Relaxed structures: P6/mmm SrAg5(0001) on Fm-3m Au(111)

1 cell of SrAg5(0001) on 4 of Au(111), with [2-1-10] along [10-1]; the film is strained by +2.1% and +2.1% in the plane and −1.6% along its normal. The learned potential PET-MAD placed the film on the substrate, for up to three pairs of terminations. DFT then relaxed up to 6 Å on each side of the interface, with the rest of the substrate held and the rest of the film rigid, and the same atoms of each slab alone.

The interface (15 Ag, 20 Au and 3 Sr atoms), relaxed in r2SCAN+rVV10:
38
Lattice="5.8147 0 0 -2.9074 5.0357 0 0 0 38.4" pbc="T T F"
Au 0.001 1.676 7.62
Au 2.909 1.676 7.62
Au -1.452 4.194 7.62
Au 1.455 4.194 7.62
Au 1.454 2.514 10.048
Au 4.361 2.514 10.048
Au 0 5.032 10.048
Au 2.908 5.032 10.048
Au 1.454 0.839 12.419
Au 4.361 0.839 12.419
Au 0 3.357 12.419
Au 2.907 3.357 12.419
Au -1.425 4.183 14.748
Au 0.006 1.706 14.754
Au 2.913 1.679 14.84
Au 1.435 4.183 14.754
Au -2.895 5.034 16.966
Au 2.92 0.002 17.285
Au -1.44 2.518 17.286
Au 1.464 2.519 17.292
Ag 2.908 1.691 19.566
Ag 0.005 3.369 19.561
Sr 0.002 0.014 19.898
Ag 2.905 0.017 21.841
Ag -1.455 2.535 21.84
Ag 1.452 2.535 21.841
Ag 2.899 1.703 24.081
Ag 0.001 3.374 24.08
Sr -0.004 0.022 24.183
Ag 2.904 0.021 26.331
Ag -1.457 2.539 26.331
Ag 1.45 2.539 26.331
Ag 2.905 1.704 28.554
Ag 0 3.382 28.554
Sr 0 0.023 28.683
Ag 2.901 0.025 30.764
Ag -1.462 2.543 30.765
Ag 1.447 2.544 30.765

The strained slab of P6/mmm SrAg5(0001) alone (15 Ag and 3 Sr atoms), relaxed in r2SCAN+rVV10:
18
Lattice="5.8147 0 0 -2.9074 5.0357 0 0 0 25.6" pbc="T T F"
Ag 2.883 1.715 7.21
Ag 0.008 3.377 7.21
Sr -0.008 0.029 7.476
Ag 2.899 0.028 9.47
Ag -1.461 2.546 9.469
Ag 1.446 2.546 9.47
Ag 2.883 1.715 11.703
Ag 0.009 3.374 11.703
Sr -0.007 0.027 11.79
Ag 2.9 0.026 13.955
Ag -1.461 2.544 13.955
Ag 1.447 2.544 13.955
Ag 2.901 1.709 16.177
Ag -0.004 3.386 16.178
Sr -0.003 0.028 16.307
Ag 2.897 0.03 18.387
Ag -1.466 2.548 18.389
Ag 1.444 2.549 18.389

The interface (15 Ag, 20 Au and 3 Sr atoms), relaxed in r2SCAN+rVV10:
38
Lattice="5.8147 0 0 -2.9074 5.0357 0 0 0 38.4" pbc="T T F"
Au 0.001 1.676 7.673
Au 2.909 1.676 7.673
Au -1.452 4.194 7.673
Au 1.455 4.194 7.673
Au 1.454 2.514 10.101
Au 4.361 2.514 10.101
Au 0 5.032 10.101
Au 2.908 5.032 10.101
Au 1.454 0.839 12.472
Au 4.361 0.839 12.472
Au 0 3.357 12.472
Au 2.907 3.357 12.472
Au 0.008 1.676 14.819
Au 2.918 1.674 14.823
Au -1.446 4.194 14.821
Au 1.461 4.193 14.819
Au 0.003 0.001 17.21
Au 2.954 0.005 17.218
Au 1.478 2.507 17.18
Au 4.382 2.479 17.219
Ag 1.466 0.841 19.483
Ag 0.02 3.349 19.479
Ag 2.915 3.351 19.483
Sr 4.372 0.838 21.426
Ag 1.453 2.522 21.72
Ag -1.433 4.188 21.709
Ag 1.461 0.837 23.931
Ag 0.007 3.357 23.942
Ag 2.916 3.359 23.931
Sr 4.369 0.839 26.165
Ag 1.462 2.517 26.165
Ag -1.446 4.196 26.165
Ag 1.458 0.837 28.418
Ag 0.009 3.354 28.415
Ag 2.914 3.356 28.414
Sr 4.371 0.842 30.438
Ag 1.463 2.524 30.677
Ag -1.449 4.197 30.679

The strained slab of P6/mmm SrAg5(0001) alone (15 Ag and 3 Sr atoms), relaxed in r2SCAN+rVV10:
18
Lattice="5.8147 0 0 -2.9074 5.0357 0 0 0 25.6" pbc="T T F"
Ag 1.45 0.843 7.22
Ag -0.003 3.361 7.204
Ag 2.905 3.361 7.22
Sr 4.359 0.843 9.273
Ag 1.423 2.537 9.416
Ag -1.428 4.184 9.416
Ag 1.452 0.842 11.63
Ag -0.002 3.36 11.644
Ag 2.906 3.36 11.63
Sr 4.36 0.842 13.876
Ag 1.453 2.52 13.876
Ag -1.454 4.199 13.876
Ag 1.449 0.84 16.129
Ag 0 3.357 16.126
Ag 2.905 3.358 16.125
Sr 4.362 0.845 18.148
Ag 1.455 2.527 18.388
Ag -1.458 4.2 18.39
